Relaxed structures: Cr(110) on Li2O(111) (antifluorite structure)

The metal film is strained to fit the substrate, and the learned potential PET-MAD placed it. DFT then relaxed the substrate's upper half and the film's two nearest planes, with the rest of the film rigid.

The substrate's slab alone (40 Li and 20 O atoms), relaxed in r2SCAN+rVV10:
60
Lattice="4.8386 2.7936 0 -6.4515 5.5872 0 0 0 29.171" pbc="T T F"
Li -0.005 1.859 5.5
Li 3.221 1.859 5.5
Li -4.843 4.652 5.5
Li -1.618 4.652 5.5
Li 1.608 4.652 5.5
O -3.229 3.721 6.133
O -0.004 3.721 6.133
O 3.222 3.721 6.133
O -4.842 6.515 6.133
O -1.616 6.515 6.133
Li -1.617 2.791 6.797
Li 1.608 2.791 6.797
Li 4.834 2.791 6.797
Li -3.23 5.585 6.797
Li -0.005 5.585 6.797
Li -3.226 3.723 8.118
Li 0 3.723 8.118
Li 3.226 3.723 8.118
Li -4.839 6.516 8.118
Li -1.613 6.516 8.118
O 0.002 0 8.782
O -1.611 2.794 8.782
O 1.615 2.794 8.782
O -3.224 5.588 8.782
O 0.002 5.588 8.782
Li 0 1.862 9.442
Li 3.226 1.862 9.442
Li -4.839 4.656 9.442
Li -1.613 4.656 9.442
Li 1.613 4.656 9.442
Li 0 0 10.759
Li -1.613 2.794 10.759
Li 1.613 2.794 10.759
Li -3.226 5.587 10.759
Li 0 5.587 10.759
O 0.002 1.863 11.419
O -4.836 4.656 11.419
O -1.611 4.656 11.419
O 1.615 4.656 11.419
O -3.224 7.45 11.419
Li 1.614 0.934 12.083
Li -3.225 3.727 12.083
Li 0.001 3.727 12.083
Li 3.227 3.727 12.083
Li -1.612 6.521 12.083
Li -0.002 1.865 13.407
Li 3.223 1.865 13.407
Li -4.841 4.658 13.407
Li -1.615 4.658 13.407
Li 1.611 4.658 13.407
O 1.613 0.936 14.068
O -3.226 3.729 14.068
O 0 3.729 14.068
O 3.226 3.729 14.068
O -1.613 6.523 14.068
Li 0 0.003 14.705
Li -1.613 2.797 14.705
Li 1.613 2.797 14.705
Li -3.226 5.59 14.705
Li 0 5.59 14.705

The strained film alone (32 Cr atoms), relaxed in r2SCAN+rVV10:
32
Lattice="4.8386 2.7936 0 -6.4515 5.5872 0 0 0 29.171" pbc="T T F"
Cr -0.664 0.773 16.926
Cr 1.755 2.17 16.926
Cr -0.463 3.217 16.926
Cr -2.681 4.265 16.926
Cr 1.956 4.614 16.926
Cr -4.898 5.313 16.926
Cr -0.261 5.662 16.926
Cr -2.479 6.709 16.926
Cr 0.545 1.472 19.04
Cr -1.673 2.519 19.04
Cr 2.964 2.869 19.04
Cr -3.89 3.567 19.04
Cr 0.747 3.916 19.04
Cr -1.471 4.964 19.04
Cr -3.689 6.011 19.04
Cr -1.269 7.408 19.04
Cr -0.665 0.773 21.154
Cr 1.754 2.17 21.154
Cr -0.463 3.218 21.154
Cr -2.681 4.266 21.154
Cr 1.956 4.615 21.154
Cr -4.898 5.313 21.154
Cr -0.262 5.662 21.154
Cr -2.479 6.71 21.154
Cr 0.545 1.472 23.236
Cr -1.673 2.519 23.236
Cr 2.964 2.869 23.236
Cr -3.89 3.567 23.236
Cr 0.746 3.916 23.236
Cr -1.471 4.964 23.236
Cr -3.689 6.011 23.236
Cr -1.27 7.408 23.236
